Relaxed surfaces of Bi3SbSe6 (P21/m)

Miller indices refer to the conventional cell with roughly a = 12.3 Å, b = 4.2 Å, c = 12.6 Å, beta = 107.8°. A slab's termination, or an adsorbate's site, needn't be the most stable one. Unless it was free, the lattice is the bulk crystal's, which may come from another functional.

A (10-2) slab (12 Bi, 4 Sb and 24 Se atoms), relaxed in r2SCAN+rVV10:
40
Lattice="4.0933 0 0 0 23.6997 0 0 0 24.7876" pbc="T T F"
Se 3.07 10.489 7.221
Se 1.023 7.019 7.698
Se 1.023 23.561 7.846
Se 1.023 19.324 7.863
Sb 3.07 21.774 7.857
Se 3.07 3.319 8.106
Bi 3.07 17.203 8.17
Se 1.023 15.146 8.464
Bi 1.023 11.669 8.68
Bi 3.07 8.313 9.244
Bi 1.023 4.849 9.493
Bi 3.07 1.425 10.065
Se 3.07 21.623 10.454
Se 1.023 9.96 10.745
Bi 1.023 19.597 10.746
Se 3.07 17.405 10.848
Se 3.07 13.1 10.862
Sb 1.023 14.874 11.113
Se 3.07 6.156 11.191
Se 1.023 2.571 11.522
Se 3.07 23.622 13.266
Se 1.023 20.037 13.597
Sb 3.07 11.319 13.674
Se 1.023 8.788 13.939
Se 1.023 13.093 13.926
Bi 3.07 6.596 14.041
Se 3.07 16.233 14.043
Se 1.023 4.57 14.334
Bi 1.023 1.068 14.722
Bi 3.07 21.344 15.294
Bi 1.023 17.88 15.543
Bi 3.07 14.524 16.108
Se 3.07 11.047 16.324
Bi 1.023 8.99 16.618
Se 1.023 22.874 16.682
Se 3.07 2.632 16.942
Sb 1.023 4.419 16.93
Se 3.07 6.869 16.925
Se 3.07 19.174 17.09
Se 1.023 15.704 17.567

A (10-2) slab with H added as an adsorbate (24 Bi, 1 H, 8 Sb and 48 Se atoms), relaxed in r2SCAN+rVV10 with the first 40 atoms held:
81
Lattice="8.1867 0 0 0 23.6997 0 0 0 24.7876" pbc="T T F"
Se 3.07 10.489 5.971
Se 7.163 10.489 5.971
Se 1.023 7.019 6.448
Se 5.117 7.019 6.448
Se 1.023 19.324 6.613
Se 5.117 19.324 6.613
Sb 3.07 21.774 6.607
Sb 7.163 21.774 6.607
Se 1.023 23.561 6.596
Se 5.117 23.561 6.596
Se 3.07 3.319 6.856
Se 7.163 3.319 6.856
Bi 3.07 17.203 6.92
Bi 7.163 17.203 6.92
Se 1.023 15.146 7.214
Se 5.117 15.146 7.214
Bi 1.023 11.669 7.43
Bi 5.117 11.669 7.43
Bi 3.07 8.313 7.994
Bi 7.163 8.313 7.994
Bi 1.023 4.849 8.243
Bi 5.117 4.849 8.243
Bi 3.07 1.425 8.815
Bi 7.163 1.425 8.815
Se 3.07 21.623 9.204
Se 7.163 21.623 9.204
Se 1.023 9.96 9.495
Se 5.117 9.96 9.495
Bi 1.023 19.597 9.496
Bi 5.117 19.597 9.496
Se 3.07 13.1 9.612
Se 7.163 13.1 9.612
Se 3.07 17.405 9.598
Se 7.163 17.405 9.598
Se 3.07 6.156 9.941
Se 7.163 6.156 9.941
Sb 1.023 14.874 9.863
Sb 5.117 14.874 9.863
Se 1.023 2.571 10.272
Se 5.117 2.571 10.272
Se 7.171 23.631 12.03
Se 3.08 23.611 12.057
Se 1.052 19.982 12.403
Se 5.117 19.958 12.398
Sb 3.079 11.332 12.469
Sb 7.166 11.33 12.464
Se 1.021 8.833 12.71
Se 5.112 8.834 12.71
Se 1.013 13.092 12.688
Se 5.119 13.088 12.688
Bi 3.067 6.636 12.771
Bi 7.16 6.638 12.777
Se 3.062 16.317 12.826
Se 7.161 16.38 12.871
Se 1.019 4.61 13.056
Se 5.111 4.61 13.057
Bi 1.016 1.135 13.45
Bi 5.147 1.134 13.466
Bi 7.18 21.362 14.033
Bi 3.086 21.462 14.029
Bi 5.244 17.781 14.233
Bi 1.047 17.881 14.388
Bi 3.087 14.458 14.81
Bi 7.19 14.411 14.85
Se 3.07 11.062 15.111
Se 7.163 11.072 15.111
Bi 1.025 8.976 15.39
Bi 5.111 8.975 15.391
Se 1.032 22.918 15.418
Se 5.139 22.922 15.425
Se 7.163 2.646 15.617
Se 3.069 2.656 15.629
Sb 1.022 4.416 15.646
Sb 5.113 4.415 15.647
Se 3.068 6.874 15.668
Se 7.162 6.874 15.665
Se 7.148 19.19 15.87
Se 2.969 19.352 16.159
Se 1.024 15.571 16.311
Se 5.144 15.556 16.297
H 1.713 20.005 16.57

A (10-2) slab (24 Bi, 8 Sb and 48 Se atoms), relaxed in r2SCAN+rVV10 with the first 40 atoms held:
80
Lattice="8.1867 0 0 0 23.6997 0 0 0 24.7876" pbc="T T F"
Se 3.07 10.489 5.971
Se 7.163 10.489 5.971
Se 1.023 7.019 6.448
Se 5.117 7.019 6.448
Se 1.023 19.324 6.613
Se 5.117 19.324 6.613
Sb 3.07 21.774 6.607
Sb 7.163 21.774 6.607
Se 1.023 23.561 6.596
Se 5.117 23.561 6.596
Se 3.07 3.319 6.856
Se 7.163 3.319 6.856
Bi 3.07 17.203 6.92
Bi 7.163 17.203 6.92
Se 1.023 15.146 7.214
Se 5.117 15.146 7.214
Bi 1.023 11.669 7.43
Bi 5.117 11.669 7.43
Bi 3.07 8.313 7.994
Bi 7.163 8.313 7.994
Bi 1.023 4.849 8.243
Bi 5.117 4.849 8.243
Bi 3.07 1.425 8.815
Bi 7.163 1.425 8.815
Se 3.07 21.623 9.204
Se 7.163 21.623 9.204
Se 1.023 9.96 9.495
Se 5.117 9.96 9.495
Bi 1.023 19.597 9.496
Bi 5.117 19.597 9.496
Se 3.07 13.1 9.612
Se 7.163 13.1 9.612
Se 3.07 17.405 9.598
Se 7.163 17.405 9.598
Se 3.07 6.156 9.941
Se 7.163 6.156 9.941
Sb 1.023 14.874 9.863
Sb 5.117 14.874 9.863
Se 1.023 2.571 10.272
Se 5.117 2.571 10.272
Se 3.066 23.639 12.024
Se 7.159 23.643 12.022
Se 1.021 20.037 12.337
Se 5.109 20.036 12.337
Sb 3.071 11.308 12.42
Sb 7.164 11.308 12.421
Se 1.023 8.782 12.685
Se 5.116 8.782 12.685
Se 1.024 13.076 12.67
Se 5.117 13.077 12.67
Bi 3.069 6.591 12.779
Bi 7.163 6.59 12.779
Se 3.068 16.223 12.777
Se 7.167 16.227 12.777
Se 1.023 4.567 13.078
Se 5.116 4.567 13.078
Bi 1.018 1.074 13.481
Bi 5.111 1.075 13.482
Bi 3.066 21.349 14.035
Bi 7.158 21.345 14.028
Bi 1.024 17.883 14.285
Bi 5.114 17.875 14.275
Bi 3.066 14.517 14.844
Bi 7.161 14.519 14.841
Se 3.07 11.037 15.068
Se 7.162 11.037 15.069
Bi 1.021 8.98 15.361
Bi 5.114 8.979 15.362
Se 1.016 22.866 15.429
Se 5.114 22.867 15.429
Se 3.068 2.646 15.687
Se 7.162 2.647 15.688
Sb 1.019 4.427 15.673
Sb 5.112 4.428 15.672
Se 3.07 6.863 15.672
Se 7.163 6.862 15.672
Se 3.075 19.17 15.823
Se 7.161 19.172 15.821
Se 1.021 15.694 16.298
Se 5.114 15.694 16.297

A (10-2) slab (24 Bi, 8 Sb and 48 Se atoms), relaxed in HSE06+D4 with the first 40 atoms held:
80
Lattice="8.1867 0 0 0 23.6997 0 0 0 24.7876" pbc="T T F"
Se 3.07 10.489 5.971
Se 7.163 10.489 5.971
Se 1.023 7.019 6.448
Se 5.117 7.019 6.448
Se 1.023 19.324 6.613
Se 5.117 19.324 6.613
Sb 3.07 21.774 6.607
Sb 7.163 21.774 6.607
Se 1.023 23.561 6.596
Se 5.117 23.561 6.596
Se 3.07 3.319 6.856
Se 7.163 3.319 6.856
Bi 3.07 17.203 6.92
Bi 7.163 17.203 6.92
Se 1.023 15.146 7.214
Se 5.117 15.146 7.214
Bi 1.023 11.669 7.43
Bi 5.117 11.669 7.43
Bi 3.07 8.313 7.994
Bi 7.163 8.313 7.994
Bi 1.023 4.849 8.243
Bi 5.117 4.849 8.243
Bi 3.07 1.425 8.815
Bi 7.163 1.425 8.815
Se 3.07 21.623 9.204
Se 7.163 21.623 9.204
Se 1.023 9.96 9.495
Se 5.117 9.96 9.495
Bi 1.023 19.597 9.496
Bi 5.117 19.597 9.496
Se 3.07 13.1 9.612
Se 7.163 13.1 9.612
Se 3.07 17.405 9.598
Se 7.163 17.405 9.598
Se 3.07 6.156 9.941
Se 7.163 6.156 9.941
Sb 1.023 14.874 9.863
Sb 5.117 14.874 9.863
Se 1.023 2.571 10.272
Se 5.117 2.571 10.272
Se 3.07 23.632 11.952
Se 7.163 23.632 11.952
Sb 3.07 11.271 12.258
Sb 7.163 11.271 12.258
Se 1.023 20.077 12.285
Se 5.117 20.077 12.285
Se 1.023 13.022 12.542
Se 5.117 13.022 12.542
Se 1.023 8.793 12.578
Se 5.117 8.793 12.578
Se 3.07 16.195 12.606
Se 7.163 16.195 12.606
Bi 3.07 6.624 12.734
Bi 7.163 6.624 12.734
Se 1.023 4.621 12.971
Se 5.117 4.621 12.971
Bi 1.023 1.09 13.37
Bi 5.117 1.09 13.37
Bi 3.07 21.355 13.955
Bi 7.163 21.355 13.955
Bi 1.023 17.847 14.114
Bi 5.117 17.847 14.114
Bi 3.07 14.477 14.643
Bi 7.163 14.477 14.643
Se 3.07 11.031 14.908
Se 7.163 11.031 14.908
Bi 1.023 9.009 15.235
Bi 5.117 9.009 15.235
Se 1.023 22.892 15.314
Se 5.117 22.892 15.314
Se 3.07 2.691 15.522
Se 7.163 2.691 15.522
Sb 1.023 4.456 15.542
Sb 5.117 4.456 15.542
Se 3.07 6.894 15.592
Se 7.163 6.894 15.592
Se 3.07 19.107 15.652
Se 7.163 19.107 15.652
Se 1.023 15.646 16.087
Se 5.117 15.646 16.087

A (10-2) slab with CO added as an adsorbate (24 Bi, 1 C, 1 O, 8 Sb and 48 Se atoms), relaxed in r2SCAN+rVV10 with the first 40 atoms held:
82
Lattice="8.1867 0 0 0 23.6997 0 0 0 24.7876" pbc="T T F"
Se 3.07 10.489 5.971
Se 7.163 10.489 5.971
Se 1.023 7.019 6.448
Se 5.117 7.019 6.448
Se 1.023 19.324 6.613
Se 5.117 19.324 6.613
Sb 3.07 21.774 6.607
Sb 7.163 21.774 6.607
Se 1.023 23.561 6.596
Se 5.117 23.561 6.596
Se 3.07 3.319 6.856
Se 7.163 3.319 6.856
Bi 3.07 17.203 6.92
Bi 7.163 17.203 6.92
Se 1.023 15.146 7.214
Se 5.117 15.146 7.214
Bi 1.023 11.669 7.43
Bi 5.117 11.669 7.43
Bi 3.07 8.313 7.994
Bi 7.163 8.313 7.994
Bi 1.023 4.849 8.243
Bi 5.117 4.849 8.243
Bi 3.07 1.425 8.815
Bi 7.163 1.425 8.815
Se 3.07 21.623 9.204
Se 7.163 21.623 9.204
Se 1.023 9.96 9.495
Se 5.117 9.96 9.495
Bi 1.023 19.597 9.496
Bi 5.117 19.597 9.496
Se 3.07 13.1 9.612
Se 7.163 13.1 9.612
Se 3.07 17.405 9.598
Se 7.163 17.405 9.598
Se 3.07 6.156 9.941
Se 7.163 6.156 9.941
Sb 1.023 14.874 9.863
Sb 5.117 14.874 9.863
Se 1.023 2.571 10.272
Se 5.117 2.571 10.272
Se 3.07 23.633 12.027
Se 7.161 23.634 12.025
Se 1.023 20.034 12.337
Se 5.113 20.035 12.338
Sb 3.071 11.301 12.413
Sb 7.165 11.301 12.414
Se 1.027 8.777 12.682
Se 5.12 8.775 12.683
Se 1.025 13.07 12.665
Se 5.118 13.07 12.665
Bi 3.072 6.584 12.781
Bi 7.167 6.584 12.78
Se 3.07 16.218 12.771
Se 7.163 16.218 12.771
Se 1.026 4.56 13.084
Se 5.121 4.563 13.075
Bi 1.021 1.069 13.479
Bi 5.115 1.069 13.486
Bi 3.069 21.342 14.037
Bi 7.161 21.342 14.034
Bi 1.023 17.873 14.275
Bi 5.116 17.873 14.276
Bi 3.07 14.511 14.837
Bi 7.163 14.511 14.837
Se 3.073 11.033 15.063
Se 7.166 11.033 15.063
Bi 1.027 8.978 15.357
Bi 5.12 8.975 15.358
Se 1.02 22.865 15.432
Se 5.115 22.861 15.435
Se 3.08 2.641 15.68
Se 7.162 2.639 15.687
Sb 1.025 4.416 15.68
Sb 5.122 4.426 15.67
Se 3.072 6.859 15.674
Se 7.167 6.858 15.674
Se 3.07 19.159 15.821
Se 7.163 19.161 15.82
Se 1.023 15.685 16.292
Se 5.117 15.685 16.292
C 1.611 0.653 18.736
O 1.062 1.638 18.719

A (10-2) slab with CO added as an adsorbate (24 Bi, 1 C, 1 O, 8 Sb and 48 Se atoms), relaxed in HSE06+D4 with the first 40 atoms held:
82
Lattice="8.1867 0 0 0 23.6997 0 0 0 24.7876" pbc="T T F"
Se 3.07 10.489 5.971
Se 7.163 10.489 5.971
Se 1.023 7.019 6.448
Se 5.117 7.019 6.448
Se 1.023 19.324 6.613
Se 5.117 19.324 6.613
Sb 3.07 21.774 6.607
Sb 7.163 21.774 6.607
Se 1.023 23.561 6.596
Se 5.117 23.561 6.596
Se 3.07 3.319 6.856
Se 7.163 3.319 6.856
Bi 3.07 17.203 6.92
Bi 7.163 17.203 6.92
Se 1.023 15.146 7.214
Se 5.117 15.146 7.214
Bi 1.023 11.669 7.43
Bi 5.117 11.669 7.43
Bi 3.07 8.313 7.994
Bi 7.163 8.313 7.994
Bi 1.023 4.849 8.243
Bi 5.117 4.849 8.243
Bi 3.07 1.425 8.815
Bi 7.163 1.425 8.815
Se 3.07 21.623 9.204
Se 7.163 21.623 9.204
Se 1.023 9.96 9.495
Se 5.117 9.96 9.495
Bi 1.023 19.597 9.496
Bi 5.117 19.597 9.496
Se 3.07 13.1 9.612
Se 7.163 13.1 9.612
Se 3.07 17.405 9.598
Se 7.163 17.405 9.598
Se 3.07 6.156 9.941
Se 7.163 6.156 9.941
Sb 1.023 14.874 9.863
Sb 5.117 14.874 9.863
Se 1.023 2.571 10.272
Se 5.117 2.571 10.272
Se 3.07 23.624 11.95
Se 7.165 23.624 11.949
Sb 3.071 11.272 12.265
Sb 7.165 11.271 12.267
Se 1.023 20.098 12.283
Se 5.116 20.098 12.283
Se 1.025 13.02 12.546
Se 5.118 13.02 12.545
Se 1.027 8.798 12.58
Se 5.12 8.796 12.581
Se 3.07 16.18 12.598
Se 7.164 16.18 12.597
Bi 3.073 6.622 12.737
Bi 7.168 6.624 12.737
Se 1.026 4.62 12.974
Se 5.122 4.623 12.966
Bi 1.023 1.089 13.361
Bi 5.117 1.088 13.362
Bi 3.071 21.363 13.961
Bi 7.162 21.363 13.96
Bi 1.024 17.851 14.097
Bi 5.117 17.85 14.097
Bi 3.07 14.48 14.647
Bi 7.164 14.481 14.646
Se 3.073 11.032 14.914
Se 7.165 11.032 14.915
Bi 1.027 9.014 15.236
Bi 5.12 9.011 15.237
Se 1.023 22.902 15.316
Se 5.116 22.903 15.319
Se 3.08 2.695 15.504
Se 7.163 2.691 15.512
Sb 1.026 4.453 15.545
Sb 5.124 4.462 15.536
Se 3.072 6.891 15.589
Se 7.167 6.891 15.589
Se 3.071 19.093 15.64
Se 7.163 19.094 15.64
Se 1.024 15.659 16.078
Se 5.117 15.659 16.077
C 1.506 0.7 18.603
O 1.061 1.73 18.555

A (10-2) slab (12 Bi, 4 Sb and 24 Se atoms), relaxed in RPBE:
40
Lattice="4.0933 0 0 0 23.6997 0 0 0 24.8204" pbc="T T F"
Se 3.07 10.318 6.857
Se 1.023 23.405 7.191
Se 1.023 6.906 7.491
Sb 3.07 21.615 7.536
Se 3.07 3.545 7.727
Se 1.023 19.247 7.748
Bi 3.07 17.137 8.097
Bi 1.023 11.568 8.303
Se 1.023 15.017 8.286
Bi 3.07 8.229 9.058
Bi 3.07 1.347 9.394
Bi 1.023 4.796 9.397
Se 3.07 21.712 10.198
Se 1.023 9.97 10.471
Bi 1.023 19.646 10.7
Se 3.07 12.913 10.764
Se 3.07 17.412 10.796
Sb 1.023 14.718 10.953
Se 1.023 2.168 11.085
Se 3.07 6.157 11.166
Se 3.07 0.325 13.736
Se 1.023 20.036 13.655
Sb 3.07 11.475 13.868
Se 1.023 8.781 14.025
Bi 3.07 6.547 14.12
Se 1.023 13.28 14.056
Se 3.07 16.223 14.35
Se 1.023 4.481 14.622
Bi 1.023 1.146 15.427
Bi 3.07 21.397 15.424
Bi 1.023 17.964 15.762
Se 3.07 11.176 16.535
Bi 3.07 14.625 16.518
Bi 1.023 9.056 16.723
Se 3.07 6.946 17.072
Se 1.023 22.648 17.093
Sb 1.023 4.578 17.284
Se 3.07 19.287 17.33
Se 3.07 2.788 17.629
Se 1.023 15.875 17.963

A (10-2) slab with H added as an adsorbate (24 Bi, 1 H, 8 Sb and 48 Se atoms), relaxed in RPBE with the first 54 atoms held:
81
Lattice="8.1867 0 0 0 23.6997 0 0 0 24.8204" pbc="T T F"
Se 3.07 10.318 5.607
Se 7.163 10.318 5.607
Se 1.023 23.405 5.941
Se 5.117 23.405 5.941
Se 1.023 6.906 6.241
Se 5.117 6.906 6.241
Sb 3.07 21.615 6.286
Sb 7.163 21.615 6.286
Se 3.07 3.545 6.477
Se 7.163 3.545 6.477
Se 1.023 19.247 6.498
Se 5.117 19.247 6.498
Bi 3.07 17.137 6.847
Bi 7.163 17.137 6.847
Se 1.023 15.017 7.036
Se 5.117 15.017 7.036
Bi 1.023 11.568 7.053
Bi 5.117 11.568 7.053
Bi 3.07 8.229 7.808
Bi 7.163 8.229 7.808
Bi 3.07 1.347 8.144
Bi 7.163 1.347 8.144
Bi 1.023 4.796 8.147
Bi 5.117 4.796 8.147
Se 3.07 21.712 8.948
Se 7.163 21.712 8.948
Se 1.023 9.97 9.221
Se 5.117 9.97 9.221
Se 3.07 12.913 9.514
Se 7.163 12.913 9.514
Se 3.07 17.412 9.546
Se 7.163 17.412 9.546
Bi 1.023 19.646 9.45
Bi 5.117 19.646 9.45
Sb 1.023 14.718 9.703
Sb 5.117 14.718 9.703
Se 1.023 2.168 9.835
Se 5.117 2.168 9.835
Se 3.07 6.157 9.916
Se 7.163 6.157 9.916
Se 1.023 20.036 12.405
Se 5.117 20.036 12.405
Se 3.07 0.325 12.486
Se 7.163 0.325 12.486
Sb 3.07 11.475 12.618
Sb 7.163 11.475 12.618
Se 1.023 8.781 12.775
Se 5.117 8.781 12.775
Se 1.023 13.28 12.806
Se 5.117 13.28 12.806
Bi 3.07 6.547 12.87
Bi 7.163 6.547 12.87
Se 3.07 16.223 13.1
Se 7.163 16.223 13.1
Se 1.022 4.475 13.356
Se 5.119 4.473 13.351
Bi 1.043 1.217 14.153
Bi 5.097 1.189 14.178
Bi 3.064 21.425 14.162
Bi 7.174 21.528 14.162
Bi 4.978 17.848 14.319
Bi 0.997 17.937 14.487
Bi 7.141 14.521 15.223
Se 7.162 11.15 15.285
Se 3.072 11.154 15.29
Bi 3.05 14.485 15.263
Bi 1.021 9.014 15.477
Bi 5.119 9.013 15.477
Se 3.069 6.917 15.817
Se 7.165 6.913 15.821
Se 1.031 22.708 15.834
Se 5.114 22.67 15.842
Sb 1.02 4.543 16.015
Sb 5.119 4.543 16.011
Se 3.087 19.243 16.025
Se 3.073 2.763 16.302
Se 7.161 2.778 16.32
Se 7.263 19.389 16.329
Se 1.018 15.758 16.665
Se 5.088 15.755 16.655
H 0.402 19.938 16.724
